Relaxed point defects in In2Se2Te (Cc)

Each is one defect in a periodic cell, named by the atoms that it adds and removes. Nearby atoms may have rearranged, and its site needn't be the most stable one. Unless it was free, the lattice is the bulk crystal's, which may come from another functional.

One Se vacancy (In20Se19Te10, charge +2), relaxed in r2SCAN+rVV10:
49
Lattice="9.6726 0 -6.6932 0 12.6184 0 8.5431 6.3092 6.8155" pbc="T T T"
In 9.677 7.312 -6.575
Se 8.59 9.61 -5.85
Te 8.611 0.919 -5.527
In 11.975 11.93 -3.892
In 12.08 3.333 -3.298
In 8.421 5.175 -3.319
In 4.839 11.606 -3.31
In 4.751 3.078 -3.166
In 8.498 9.489 -3.21
Se 7.076 7.331 -2.55
Se 11.098 9.679 -2.625
Se 10.662 13.864 -2.56
Se 14.381 7.537 -2.469
Se 14.619 15.849 -2.528
Se 7.283 2.938 -2.417
Te 10.933 5.616 -2.312
Te 7.349 11.817 -2.25
Te 3.712 5.394 -2.11
In 3.892 8.374 -0.471
In 0.012 3.156 -0.004
In 7.584 7.165 0.047
In 10.98 9.595 0.04
In 11.047 13.726 0.056
In 14.618 15.809 0.133
In 14.663 7.374 0.18
In 7.148 2.938 0.254
In 3.149 13.281 0.323
Se 6.151 9.318 0.606
Se 2.567 3.243 0.752
Se 13.158 5.278 0.836
Se 16.727 11.523 0.848
Se 9.558 11.681 0.849
Te 13.655 13.323 0.751
Se 5.971 5.213 0.899
Se 9.686 15.872 0.851
Se 13.469 9.58 0.997
Te 6.003 12.96 0.988
Te 10.02 7.304 1.203
Te 2.405 7.164 1.455
In 6.096 9.571 3.253
In 6.211 5.447 3.523
In 9.828 11.668 3.473
In 9.693 15.888 3.502
Te 5.126 12.222 3.707
Se 12.285 15.548 3.872
Se 8.579 9.427 4.147
Se 8.389 13.722 4.295
Se 11.872 7.263 4.42
Te 8.645 5.447 4.758

One Se vacancy (In20Se19Te10, charge -2), relaxed in r2SCAN+rVV10:
49
Lattice="9.6726 0 -6.6932 0 12.6184 0 8.5431 6.3092 6.8155" pbc="T T T"
Te 8.573 0.934 -5.529
In 12.175 11.821 -3.717
In 12.092 3.133 -3.374
In 4.711 3.064 -3.259
In 8.564 5.23 -3.316
In 8.468 9.455 -3.27
Se 7.287 3.03 -2.556
Se 7.087 7.289 -2.565
Se 10.994 9.513 -2.595
Se 14.413 7.349 -2.534
Se 10.643 13.755 -2.479
Se 14.636 15.649 -2.545
Te 11.11 5.49 -2.406
Te 3.696 5.378 -2.2
Te 7.271 11.679 -2.23
Te 14.478 11.607 -2.011
In 3.642 10.018 -0.264
In 0.083 3.104 -0.022
In 0.181 7.413 0.012
In 10.917 9.491 0.013
In 7.12 3.031 0.079
In 7.382 7.328 0.082
In 14.675 7.392 0.083
In 10.995 13.71 0.088
In 14.552 15.793 0.081
In 3.512 12.826 0.329
Se 2.603 2.861 0.702
Se 13.16 5.323 0.748
Se 5.879 5.27 0.837
Se 6.195 9.55 0.753
Se 9.534 11.627 0.817
Se 16.962 11.601 0.847
Se 9.683 15.904 0.79
Se 13.427 9.567 0.921
Se 17.064 15.891 0.906
Te 2.691 7.696 0.998
Te 13.518 13.492 1.114
Te 9.872 7.242 1.19
Te 6.099 13.451 1.285
In 6.029 9.587 3.369
In 9.788 11.575 3.447
In 9.719 15.769 3.413
In 13.367 17.887 3.381
In 6.186 5.265 3.46
Se 12.275 15.559 3.956
Se 8.576 9.345 4.157
Se 8.319 13.646 4.207
Se 11.971 7.245 4.365
Te 8.652 5.345 4.643

One Se vacancy (In20Se19Te10, charge +1, atomic moments summing to 0.6 μB), loosely relaxed in r2SCAN+rVV10:
49
Lattice="9.6726 0 -6.6932 0 12.6184 0 8.5431 6.3092 6.8155" pbc="T T T"
In 9.68 7.301 -6.658
Se 8.587 9.591 -5.925
Te 8.623 0.904 -5.552
In 12.101 11.888 -3.845
In 8.418 5.202 -3.367
In 12.064 3.31 -3.298
In 8.505 9.491 -3.29
In 4.88 11.61 -3.266
In 4.733 3.059 -3.188
Se 11.087 9.633 -2.672
Se 7.085 7.347 -2.563
Se 10.69 13.815 -2.565
Se 7.288 2.974 -2.509
Se 14.369 7.425 -2.471
Te 14.659 11.937 -2.536
Se 14.601 15.776 -2.52
Se 3.366 0.933 -2.33
Te 10.918 5.595 -2.316
Te 7.38 11.742 -2.208
Te 3.677 5.372 -2.147
In 3.888 8.434 -0.445
In 7.57 7.262 0.047
In 10.995 9.603 -0.019
In 7.173 3.015 0.147
In 11.029 13.743 0.05
In 14.589 15.824 0.135
In 14.671 7.373 0.172
In 3.337 13.333 0.435
Se 6.117 9.405 0.639
Se 2.554 3.261 0.758
Se 16.73 11.531 0.804
Se 9.552 11.676 0.803
Se 9.725 15.93 0.793
Se 5.983 5.281 0.856
Se 13.162 5.305 0.876
Se 13.473 9.59 0.97
Te 13.577 13.422 0.959
Te 6.094 13.27 1.141
Te 10.015 7.344 1.189
Te 2.391 7.152 1.415
In 6.031 9.52 3.306
In 9.787 11.624 3.428
In 9.677 15.857 3.435
In 6.2 5.363 3.492
Se 12.262 15.569 3.905
Se 8.561 9.388 4.13
Se 8.351 13.695 4.221
Te 8.655 5.434 4.674
In 8.558 9.451 6.787

One Se vacancy (In20Se19Te10, charge -1, atomic moments summing to 0.6 μB), relaxed in r2SCAN+rVV10:
49
Lattice="9.6726 0 -6.6932 0 12.6184 0 8.5431 6.3092 6.8155" pbc="T T T"
Te 8.551 0.927 -5.535
In 12.239 11.688 -3.551
In 12.108 3.113 -3.379
In 8.543 5.227 -3.342
In 8.475 9.454 -3.311
In 4.726 3.086 -3.249
Se 7.3 3.021 -2.562
Se 7.084 7.302 -2.593
Se 11.007 9.428 -2.585
Se 14.389 7.351 -2.534
Se 10.696 13.677 -2.535
Se 14.641 15.641 -2.55
Te 11.085 5.439 -2.399
Te 3.689 5.38 -2.18
Te 7.317 11.679 -2.239
Te 14.596 11.625 -2.052
In 3.557 10.014 -0.063
In 0.14 7.408 -0.013
In 10.905 9.495 0.033
In 7.156 3.096 0.071
In 7.338 7.358 0.051
In 14.645 7.389 0.094
In 10.997 13.698 0.066
In 14.537 15.797 0.076
In 3.608 12.949 0.198
Se 2.589 2.839 0.699
Se 5.853 5.297 0.823
Se 13.132 5.321 0.758
Se 6.161 9.604 0.751
Se 9.52 11.632 0.801
Se 16.934 11.59 0.821
Se 9.723 15.914 0.774
Se 13.413 9.576 0.925
Se 17.066 15.907 0.871
Te 2.629 7.64 1.061
Te 9.826 7.246 1.162
Te 13.468 13.559 1.21
Te 6.139 13.491 1.251
In 6.17 5.269 3.446
In 6.082 9.517 3.367
In 9.798 11.585 3.428
In 9.727 15.79 3.407
In 13.41 17.862 3.382
Se 8.619 9.326 4.137
Se 8.333 13.658 4.18
Se 12.248 15.631 4.153
Se 11.973 7.23 4.31
Te 8.637 5.369 4.612
In 8.597 9.394 6.773

One Te vacancy (In20Se20Te9, charge -2), relaxed in r2SCAN+rVV10:
49
Lattice="9.6726 0 -6.6932 0 12.6184 0 8.5431 6.3092 6.8155" pbc="T T T"
Te 8.612 0.815 -5.709
In 8.494 5.264 -3.395
In 8.421 9.503 -3.431
In 12.199 11.657 -3.386
In 12.078 3.237 -3.316
In 4.809 11.481 -3.313
Se 10.98 9.399 -2.667
Se 7.307 3.02 -2.581
Se 7.083 7.351 -2.576
Se 14.353 7.369 -2.574
Se 10.704 13.703 -2.581
Se 3.601 9.351 -2.453
Se 14.605 15.714 -2.537
Te 3.696 5.434 -2.343
Te 10.955 5.467 -2.24
Te 7.301 11.686 -2.224
Te 14.633 11.668 -2.157
In 10.929 9.432 -0.017
In 3.652 13.726 0.036
In 11.02 13.698 0.046
In 7.233 3.16 0.055
In 0.666 7.14 0.091
In 7.4 7.434 0.055
In 14.651 7.355 0.073
In 14.648 15.808 0.111
In 18.137 9.49 0.154
In 3.375 8.986 0.455
Se 2.471 3.42 0.748
Se 9.555 11.592 0.71
Se 2.223 11.675 0.742
Se 13.177 5.287 0.829
Se 5.881 5.357 0.754
Se 6.244 9.633 0.771
Se 13.449 9.591 0.814
Se 17.156 15.799 0.808
Se 9.777 15.906 0.788
Se 16.718 11.543 0.852
Te 9.874 7.223 1.183
Te 6.098 13.602 1.238
Te 13.498 13.564 1.156
In 6.122 9.49 3.346
In 6.154 5.306 3.387
In 9.744 11.604 3.359
In 9.709 15.687 3.434
In 13.324 9.452 3.455
Se 8.285 13.608 4.113
Se 11.949 7.334 4.204
Se 8.626 9.359 4.198
Te 8.631 5.357 4.479

One Te vacancy (In20Se20Te9, charge -1, atomic moments summing to 0.7 μB), relaxed in r2SCAN+rVV10:
49
Lattice="9.6726 0 -6.6932 0 12.6184 0 8.5431 6.3092 6.8155" pbc="T T T"
Te 8.586 0.911 -5.649
In 8.538 5.284 -3.374
In 8.439 9.497 -3.394
In 12.092 3.224 -3.317
In 4.859 11.504 -3.305
In 12.202 11.642 -3.34
Se 7.333 3.036 -2.612
Se 7.072 7.346 -2.601
Se 14.338 7.333 -2.56
Se 10.995 9.377 -2.649
Se 10.704 13.692 -2.582
Se 14.622 15.678 -2.549
Te 3.705 5.416 -2.329
Te 10.987 5.441 -2.193
Te 7.328 11.671 -2.172
Te 14.639 11.683 -2.117
In 7.242 3.146 0.03
In 7.338 7.401 0.035
In 10.929 9.444 -0.002
In 3.697 13.673 0.047
In 11.013 13.69 0.044
In 14.642 7.337 0.074
In 0.63 7.389 0.066
In 18.18 9.506 0.106
In 14.628 15.77 0.095
In 3.224 9.074 0.204
Se 2.512 3.355 0.739
Se 9.54 11.592 0.732
Se 5.87 5.308 0.761
Se 5.944 9.487 0.769
Se 13.452 9.577 0.826
Se 2.221 11.636 0.766
Se 16.966 11.705 0.832
Se 9.78 15.91 0.772
Se 17.145 15.87 0.827
Se 13.189 5.267 0.853
Te 9.811 7.257 1.185
Te 13.49 13.534 1.166
Te 6.161 13.554 1.203
In 6.159 5.283 3.394
In 6.049 9.483 3.375
In 9.759 11.591 3.376
In 9.703 15.731 3.401
In 13.336 9.435 3.464
Se 11.959 7.316 4.221
Se 8.588 9.353 4.151
Se 8.346 13.63 4.209
Se 12.175 15.631 4.275
Te 8.632 5.373 4.506

One In vacancy (In19Se20Te10, charge -3), relaxed in r2SCAN+rVV10:
49
Lattice="9.6726 0 -6.6932 0 12.6184 0 8.5431 6.3092 6.8155" pbc="T T T"
Te 8.633 0.856 -5.659
In 8.52 5.268 -3.482
In 8.405 9.495 -3.487
In 12.179 11.53 -3.364
In 4.878 11.618 -3.357
In 12.068 3.164 -3.29
Se 7.306 3.036 -2.611
Se 7.072 7.335 -2.598
Se 14.29 7.341 -2.571
Se 10.948 9.314 -2.633
Se 10.72 13.603 -2.553
Se 14.585 15.685 -2.488
Te 7.328 11.657 -2.178
Te 14.615 11.671 -2.154
Te 10.909 5.339 -2.139
Te 3.598 5.409 -2.059
In 7.32 3.146 0.022
In 7.374 7.372 0.01
In 3.636 9.309 0.038
In 10.935 9.448 0.005
In 3.741 13.659 0.019
In 14.693 7.362 0.073
In 11.047 13.653 0.083
In 18.093 9.56 0.189
In 14.699 15.827 0.177
Se 5.903 5.282 0.722
Se 2.29 11.563 0.706
Se 2.475 3.227 0.788
Se 13.177 5.317 0.834
Se 6.227 9.621 0.766
Se 13.445 9.579 0.833
Se 9.596 11.583 0.824
Se 16.932 11.727 0.803
Se 17.164 15.767 0.799
Se 9.835 15.865 0.836
Te 2.513 7.16 1.051
Te 9.84 7.241 1.183
Te 13.526 13.543 1.171
Te 6.173 13.604 1.249
In 6.093 5.272 3.365
In 6.063 9.453 3.386
In 13.295 9.593 3.484
In 9.703 11.674 3.509
In 9.63 15.621 3.502
Se 11.96 7.381 4.209
Se 8.572 9.363 4.219
Se 12.215 15.709 4.191
Se 8.277 13.626 4.285
Te 8.602 5.379 4.42

One interstitial Se atom (In20Se21Te10, charge -2), relaxed in r2SCAN+rVV10:
51
Lattice="9.6726 0 -6.6932 0 12.6184 0 8.5431 6.3092 6.8155" pbc="T T T"
In 9.75 7.326 -6.614
Te 8.591 0.964 -5.55
Se 11.754 14.043 -4.494
In 12.408 3.841 -3.931
In 4.819 3.027 -3.33
In 8.575 5.258 -3.333
In 8.463 9.498 -3.343
In 12.015 11.639 -3.303
Te 3.938 5.544 -2.726
Se 7.373 3.032 -2.572
Se 7.09 7.338 -2.611
Se 14.428 7.353 -2.558
Se 10.964 9.245 -2.54
Te 7.27 11.704 -2.266
Te 10.998 5.269 -2.077
Te 14.517 11.705 -2.12
Se 10.125 13.142 -2.081
In 3.703 9.244 -0.052
In 14.536 15.793 -0.103
In 7.447 7.359 0.001
In 7.313 3.141 0.061
In 0.175 3.157 0.051
Se 2.661 4 0.081
In 14.679 7.338 0.089
In 10.872 9.465 0.081
In 3.605 13.831 0.128
In 10.94 13.555 0.241
Se 6.204 9.542 0.745
Se 2.403 11.292 0.661
Se 5.973 5.327 0.778
Se 13.169 5.276 0.791
Se 13.42 9.528 0.848
Se 17.054 15.876 0.834
Se 16.822 11.55 0.879
Se 9.436 11.478 1.016
Te 6.195 13.502 1.032
Se 9.803 15.859 0.952
Te 13.543 13.557 1.097
Te 9.885 7.14 1.152
Te 2.494 7.247 1.339
In 6.392 5.423 3.401
In 6.022 9.574 3.395
In 13.338 17.751 3.469
In 9.826 11.451 3.577
In 9.648 15.701 3.563
Se 5.062 15.857 3.944
Se 12.206 15.431 4.125
Se 8.529 9.276 4.216
Se 11.918 7.292 4.26
Se 8.308 13.532 4.275
Te 8.743 5.372 4.737

One interstitial Se atom (In20Se21Te10, charge -1, atomic moments summing to 0.7 μB), relaxed in r2SCAN+rVV10:
51
Lattice="9.6726 0 -6.6932 0 12.6184 0 8.5431 6.3092 6.8155" pbc="T T T"
Te 8.603 0.939 -5.583
Se 11.69 14.129 -4.266
In 12.451 3.919 -3.824
In 8.45 9.464 -3.351
In 4.828 3.066 -3.336
In 8.578 5.254 -3.322
In 12.074 11.504 -3.312
Se 7.38 3.015 -2.585
Te 3.9 5.543 -2.634
Se 7.066 7.312 -2.621
Se 14.417 7.339 -2.569
Se 10.964 9.174 -2.567
Se 10.123 13.063 -2.243
Te 7.237 11.598 -2.144
Te 14.543 11.713 -2.127
Te 10.993 5.358 -2.048
In 3.697 9.313 -0.067
In 14.533 15.808 -0.065
In 0.128 3.17 0.041
In 0.064 7.347 0.031
In 7.419 7.358 -0.006
In 7.276 3.131 0.052
In 14.688 7.355 0.07
In 10.893 9.407 0.062
In 10.933 13.551 0.135
Se 2.682 3.839 0.171
In 3.586 13.79 0.23
Se 2.344 11.36 0.687
Se 5.957 5.317 0.785
Se 13.186 5.304 0.825
Se 6.187 9.543 0.774
Se 13.429 9.541 0.84
Se 17.055 15.893 0.83
Se 9.465 11.47 0.933
Se 16.829 11.566 0.88
Se 9.795 15.833 0.869
Te 6.183 13.496 1.093
Te 13.502 13.554 1.063
Te 9.849 7.137 1.183
Te 2.514 7.222 1.216
In 6.404 5.422 3.401
In 6.031 9.548 3.414
In 9.821 11.486 3.517
In 9.695 15.708 3.493
In 13.343 17.847 3.48
Se 5.091 15.858 3.988
Se 12.258 15.509 4.111
Se 8.552 9.302 4.205
Se 8.314 13.566 4.223
Se 11.944 7.333 4.308
Te 8.783 5.372 4.672

One interstitial Te atom (In20Se20Te11, charge -2), relaxed in r2SCAN+rVV10:
51
Lattice="9.6726 0 -6.6932 0 12.6184 0 8.5431 6.3092 6.8155" pbc="T T T"
In 9.572 3.402 -6.609
Te 8.389 1.119 -5.583
In 11.961 3.098 -3.455
In 8.56 5.376 -3.374
In 8.402 9.433 -3.266
In 12.041 11.447 -3.055
Se 7.386 3.106 -2.669
Se 14.524 15.596 -2.685
Se 14.28 7.325 -2.639
Se 7.043 7.327 -2.452
Te 3.763 5.37 -2.36
Te 7.255 11.731 -2.389
Se 10.859 9.179 -2.335
Te 14.657 11.712 -2.337
Se 10.638 13.592 -2.343
Te 10.915 5.288 -2.064
In 4.64 12.608 -0.306
In 7.361 3.25 -0.051
In 3.697 9.955 -0.073
In 14.545 7.387 -0.017
In 14.488 15.599 -0.049
In 0.167 7.482 0.082
In 7.491 7.267 0.158
In 10.886 13.686 0.241
In 10.806 9.396 0.278
Se 13.165 5.213 0.574
Se 13.392 9.647 0.717
Se 2.316 4.114 0.781
Se 5.876 5.284 0.764
Se 6.315 9.478 0.801
Te 2.741 7.469 0.912
Se 9.418 11.562 0.881
Se 16.689 11.864 0.857
Te 2.256 13.768 0.857
Se 16.933 15.893 0.904
Se 9.862 16.045 0.863
Se 1.603 11.17 1.201
Te 13.401 13.484 1.264
Te 6.588 13.7 1.296
Te 9.847 7.164 1.513
In 13.366 17.757 3.167
In 13.409 9.438 3.341
In 6.083 5.22 3.402
In 6.097 9.417 3.375
In 9.755 11.57 3.5
In 9.614 15.817 3.467
Se 12.19 7.278 4.115
Se 12.144 15.623 4.102
Se 8.587 9.357 4.294
Se 8.303 13.647 4.285
Te 8.478 5.364 4.712

One interstitial Te atom (In20Se20Te11, charge -1, atomic moments summing to 0.6 μB), loosely relaxed in r2SCAN+rVV10:
51
Lattice="9.6726 0 -6.6932 0 12.6184 0 8.5431 6.3092 6.8155" pbc="T T T"
In 9.751 7.442 -6.62
Te 8.385 1.058 -5.537
In 8.509 5.394 -3.337
In 8.437 9.453 -3.269
In 12.108 11.571 -3.28
In 11.948 3.287 -3.247
Se 7.394 3.111 -2.632
Se 14.309 7.334 -2.624
Se 14.528 15.649 -2.638
Se 7.001 7.384 -2.482
Se 10.665 13.681 -2.463
Se 10.92 9.316 -2.415
Te 3.731 5.308 -2.264
Te 7.306 11.741 -2.318
Te 14.641 11.775 -2.306
Te 10.874 5.504 -2.022
In 4.629 12.641 -0.333
In 7.343 3.272 -0.012
In 14.544 7.386 0.003
In 3.698 9.396 -0.045
In 14.477 15.642 -0.005
In 7.447 7.357 0.126
In 10.847 9.462 0.194
In 18.044 9.665 0.228
In 10.861 13.715 0.151
Se 13.137 5.23 0.621
Se 13.43 9.671 0.702
Se 5.89 5.337 0.793
Se 6.197 9.588 0.797
Te 2.226 13.597 0.752
Se 2.32 3.784 0.874
Se 9.425 11.596 0.856
Se 16.635 11.808 0.884
Se 16.94 15.905 0.901
Se 9.864 16.058 0.855
Te 2.597 7.067 1.01
Se 1.814 10.852 0.978
Te 13.354 13.497 1.231
Te 6.525 13.729 1.35
Te 9.792 7.303 1.497
In 13.445 17.799 3.207
In 13.424 9.461 3.326
In 6.155 5.251 3.427
In 6.055 9.472 3.425
In 9.767 11.6 3.478
In 9.689 15.836 3.468
Se 12.191 7.289 4.063
Se 12.24 15.607 4.118
Se 8.552 9.402 4.302
Se 8.33 13.693 4.265
Te 8.577 5.411 4.676

One interstitial In atom (In21Se20Te10, charge +3), loosely relaxed in r2SCAN+rVV10:
51
Lattice="9.6726 0 -6.6932 0 12.6184 0 8.5431 6.3092 6.8155" pbc="T T T"
Te 8.623 0.93 -5.575
In 12.115 3.172 -3.387
In 8.399 5.299 -3.374
In 12.075 7.414 -3.37
In 8.275 9.526 -3.42
In 12.314 11.788 -3.368
In 4.803 3.148 -3.319
Se 7.359 3.022 -2.612
Se 7.008 7.371 -2.588
Se 10.695 13.712 -2.598
Se 14.618 15.674 -2.602
Se 14.58 7.413 -2.487
Se 10.865 9.593 -2.521
Te 3.764 5.505 -2.423
Te 7.326 11.769 -2.221
Te 10.872 5.311 -2.01
Te 14.621 11.742 -1.966
In 3.708 9.651 -0.085
In 7.25 3.147 0.023
In 7.361 7.386 0.046
In 3.709 13.716 -0.025
In 14.565 15.804 0.035
In 11.014 13.669 0.05
In 14.66 7.388 0.231
In 10.926 9.461 0.205
Te 2.653 7.123 0.611
Se 2.521 3.36 0.695
Se 5.861 5.311 0.724
Se 6.194 9.662 0.732
Se 2.201 11.635 0.741
Se 9.5 11.605 0.737
Se 13.167 5.32 0.795
Se 16.839 11.621 0.826
Se 9.79 15.901 0.754
Se 17.128 15.98 0.794
Se 13.466 9.632 0.86
Te 6.162 13.525 1.121
Te 9.83 7.182 1.175
Te 13.496 13.576 1.179
In 6.232 5.202 3.317
In 6.136 9.73 3.348
In 9.792 11.617 3.373
In 9.721 15.833 3.395
In 13.413 17.955 3.432
Se 8.625 9.373 4.115
Se 8.293 13.69 4.062
Se 12.267 15.676 4.127
Se 11.888 7.372 4.178
Te 8.628 5.422 4.565
In 8.488 13.725 6.673
In 8.537 9.46 6.75

One interstitial In atom (In21Se20Te10, charge +1), loosely relaxed in r2SCAN+rVV10:
51
Lattice="9.6726 0 -6.6932 0 12.6184 0 8.5431 6.3092 6.8155" pbc="T T T"
Se 8.619 9.603 -5.893
Te 8.484 0.933 -5.626
In 11.907 2.653 -3.587
In 8.612 5.204 -3.36
In 8.413 9.349 -3.294
In 11.924 11.423 -3.225
Se 7.339 3.008 -2.584
Se 7.031 7.217 -2.634
Se 14.419 7.464 -2.589
Se 10.926 9.121 -2.485
Se 10.309 13.377 -2.525
Te 11.154 5.058 -2.427
Te 7.294 11.64 -2.341
Se 14.723 16.277 -2.336
Te 3.749 5.43 -2.243
Te 14.435 11.618 -1.954
In 3.508 13.689 -0.181
In 7.267 3.319 0.024
In 0.041 7.338 -0.001
In 7.281 7.38 -0.012
In 3.535 9.4 -0.032
In 18.031 9.472 -0.004
In 10.937 13.685 0.012
In 14.552 7.359 0.068
In 10.803 9.422 0.136
In 14.638 15.877 0.207
Se 2.353 3.303 0.517
Se 6.078 9.65 0.67
Se 13.054 5.3 0.784
Se 13.356 9.59 0.813
Se 2.238 11.578 0.817
Se 9.493 11.617 0.847
Se 16.719 11.621 0.832
Te 6.174 13.468 0.772
Se 9.775 15.933 0.797
Se 5.839 5.335 0.899
Te 13.449 13.578 1.087
Te 2.491 7.199 1.184
Te 9.702 7.173 1.191
In 4.699 13.943 3.109
In 6.026 9.608 3.287
In 13.359 9.5 3.449
In 9.702 15.782 3.433
In 13.355 17.831 3.392
In 6.503 5.609 3.46
In 9.816 11.616 3.459
Se 11.929 7.347 4.027
Se 8.516 9.403 4.074
Se 12.232 15.564 4.148
Se 8.273 13.662 4.174
Te 8.884 5.431 4.693

One interstitial In atom (In21Se20Te10, charge +2, atomic moments summing to 0.6 μB), relaxed in r2SCAN+rVV10:
51
Lattice="9.6726 0 -6.6932 0 12.6184 0 8.5431 6.3092 6.8155" pbc="T T T"
Te 8.619 0.95 -5.547
In 12.106 3.155 -3.376
In 8.414 5.275 -3.36
In 12.028 7.382 -3.396
In 8.27 9.537 -3.391
In 12.29 11.765 -3.338
Se 7.349 3.004 -2.614
Se 7.013 7.362 -2.591
Se 10.691 13.711 -2.583
Se 14.621 15.681 -2.606
Te 3.815 5.482 -2.455
Se 14.612 7.403 -2.512
Se 10.832 9.639 -2.498
Te 7.304 11.777 -2.209
Te 10.838 5.201 -1.968
Te 14.658 11.758 -2.017
In 3.701 9.652 -0.089
In 7.253 3.152 0.015
In 7.352 7.394 0.038
In 3.713 13.729 -0.03
In 14.556 15.816 0.027
In 11.007 13.672 0.053
In 14.682 7.386 0.184
In 10.908 9.48 0.192
Te 2.665 7.124 0.488
Se 2.517 3.366 0.706
Se 5.865 5.311 0.728
Se 6.197 9.67 0.737
Se 2.223 11.649 0.743
Se 13.169 5.34 0.775
Se 13.47 9.621 0.806
Se 9.498 11.622 0.78
Se 16.829 11.627 0.838
Se 9.783 15.9 0.773
Se 17.101 15.992 0.821
Te 6.154 13.548 1.145
Te 9.819 7.192 1.17
Te 13.494 13.588 1.173
In 6.251 5.206 3.318
In 13.35 9.44 3.444
In 6.161 9.7 3.357
In 9.811 11.627 3.412
In 9.73 15.818 3.413
In 13.403 17.972 3.418
Se 8.653 9.367 4.131
Se 8.289 13.683 4.087
Se 12.288 15.688 4.121
Se 11.875 7.382 4.176
Te 8.633 5.404 4.584
In 8.492 13.741 6.696
In 8.53 9.474 6.764

Se in place of one In atom (In19Se21Te10, charge +3), loosely relaxed in r2SCAN+rVV10:
50
Lattice="9.6726 0 -6.6932 0 12.6184 0 8.5431 6.3092 6.8155" pbc="T T T"
Se 8.613 9.522 -5.951
Te 8.58 1.246 -5.353
In 12.282 3.077 -3.595
In 8.44 5.306 -3.496
In 8.536 9.468 -3.312
Te 11.22 5.674 -3.174
In 12.197 11.545 -3.216
In 4.775 3.151 -3.096
Te 7.603 12.032 -2.883
Se 3.77 9.31 -2.558
Se 10.826 13.742 -2.54
Se 14.701 15.655 -2.54
Se 7.333 3.162 -2.437
Te 3.625 5.632 -2.36
Se 7.161 7.395 -2.44
Se 14.413 7.381 -2.427
Se 11.013 9.308 -2.41
Te 14.712 11.749 -2.2
In 17.984 13.501 -0.002
In 3.496 9.113 0.098
In 3.843 13.204 0.107
In 11.051 13.811 0.092
In 14.576 15.832 0.089
In 7.256 3.081 0.193
In 7.327 7.33 0.184
In 14.653 7.44 0.214
In 10.908 9.575 0.207
Se 18.085 9.84 0.186
Se 2.586 2.769 0.548
Te 2.445 6.4 0.579
Se 13.123 5.342 0.748
Se 16.298 11.574 0.731
Se 9.494 11.735 0.676
Se 5.993 9.505 0.791
Se 9.816 16.052 0.818
Se 5.901 5.256 0.912
Se 2.176 11.259 0.864
Se 13.393 9.637 1.051
Te 6.32 13.351 1.211
Te 13.511 13.596 1.26
Te 9.621 7.602 1.762
In 9.66 11.611 3.299
In 6.101 9.473 3.443
In 13.469 17.85 3.37
In 6.214 5.297 3.54
In 9.787 15.875 3.472
Se 8.73 9.188 4.009
Se 8.285 13.713 4.076
Se 12.056 7.228 4.306
Te 8.657 5.414 4.721

Se in place of one In atom (In19Se21Te10, charge +1), relaxed in r2SCAN+rVV10:
50
Lattice="9.6726 0 -6.6932 0 12.6184 0 8.5431 6.3092 6.8155" pbc="T T T"
Se 9.157 7.67 -6.222
Se 8.658 10.182 -5.956
Te 8.558 0.782 -5.637
In 8.564 5.23 -3.435
In 12.113 3.163 -3.29
In 8.421 9.592 -3.311
In 12.234 11.576 -3.245
Se 7.109 7.347 -2.671
Se 7.311 3.031 -2.613
Se 14.325 7.32 -2.575
Se 10.952 9.37 -2.565
Se 10.748 13.641 -2.526
Se 14.66 15.673 -2.543
Te 3.677 5.515 -2.312
Te 11.004 5.399 -2.21
Te 14.705 11.703 -2.135
Te 7.239 11.837 -2.082
In 0.141 2.973 -0.056
In 7.456 3.089 0.003
In 7.361 7.276 -0.036
In 3.411 9.353 -0.016
In 14.616 7.395 0.074
In 10.95 9.406 0.078
In 3.867 13.596 0.064
In 11.199 13.676 0.087
In 14.662 15.953 0.093
Se 2.667 3.203 0.771
Se 5.951 5.148 0.75
Se 13.118 5.34 0.841
Se 5.94 9.357 0.786
Se 16.977 11.32 0.792
Se 2.311 11.614 0.815
Se 9.692 11.612 0.772
Se 9.955 15.919 0.784
Se 13.461 9.618 0.865
Te 6.536 13.183 0.864
Te 1.946 7.237 1.066
Te 13.734 13.599 1.145
Te 9.802 7.179 1.174
In 6.167 5.279 3.388
In 6.085 9.446 3.438
In 9.62 15.647 3.402
In 13.295 9.506 3.515
In 9.692 11.643 3.455
In 13.328 17.906 3.485
Se 8.052 13.625 3.843
Se 8.649 9.285 4.1
Se 12.184 15.615 4.173
Se 11.902 7.368 4.278
Te 8.615 5.297 4.613

Te in place of one In atom (In19Se20Te11, charge +3), relaxed in r2SCAN+rVV10:
50
Lattice="9.6726 0 -6.6932 0 12.6184 0 8.5431 6.3092 6.8155" pbc="T T T"
Te 9.713 3.516 -6.638
Se 8.592 9.581 -5.945
Te 8.566 1.121 -5.296
In 12.307 3.089 -3.55
In 8.4 5.333 -3.507
In 8.528 9.474 -3.307
Te 11.212 5.693 -3.207
In 12.2 11.531 -3.224
In 4.781 3.149 -3.116
Te 7.571 12.024 -2.805
Se 3.766 9.31 -2.557
Se 10.834 13.74 -2.562
Se 14.717 15.663 -2.505
Se 7.331 3.168 -2.432
Te 3.638 5.634 -2.388
Se 7.135 7.414 -2.444
Se 14.428 7.374 -2.401
Se 11.013 9.3 -2.433
Te 14.719 11.758 -2.219
In 17.961 13.561 0.007
In 3.504 9.107 0.103
In 3.886 13.115 0.073
In 10.989 13.806 0.083
In 14.549 15.84 0.121
In 7.232 3.098 0.197
In 7.346 7.313 0.178
In 14.643 7.438 0.237
In 10.889 9.539 0.192
Se 2.755 2.757 0.575
Te 2.424 6.405 0.577
Se 13.094 5.35 0.744
Se 9.472 11.705 0.673
Se 16.243 11.68 0.742
Se 6.004 9.485 0.802
Se 9.794 16.058 0.803
Se 5.869 5.268 0.915
Se 2.164 11.256 0.851
Se 13.389 9.643 1.034
Te 6.315 13.371 1.247
Te 13.438 13.618 1.26
Te 9.663 7.524 1.678
In 9.667 11.625 3.294
In 13.453 17.843 3.352
In 6.226 5.299 3.536
In 6.109 9.465 3.452
In 9.787 15.871 3.452
Se 8.742 9.213 4.033
Se 8.284 13.729 4.073
Se 12.05 7.222 4.298
Te 8.68 5.423 4.703
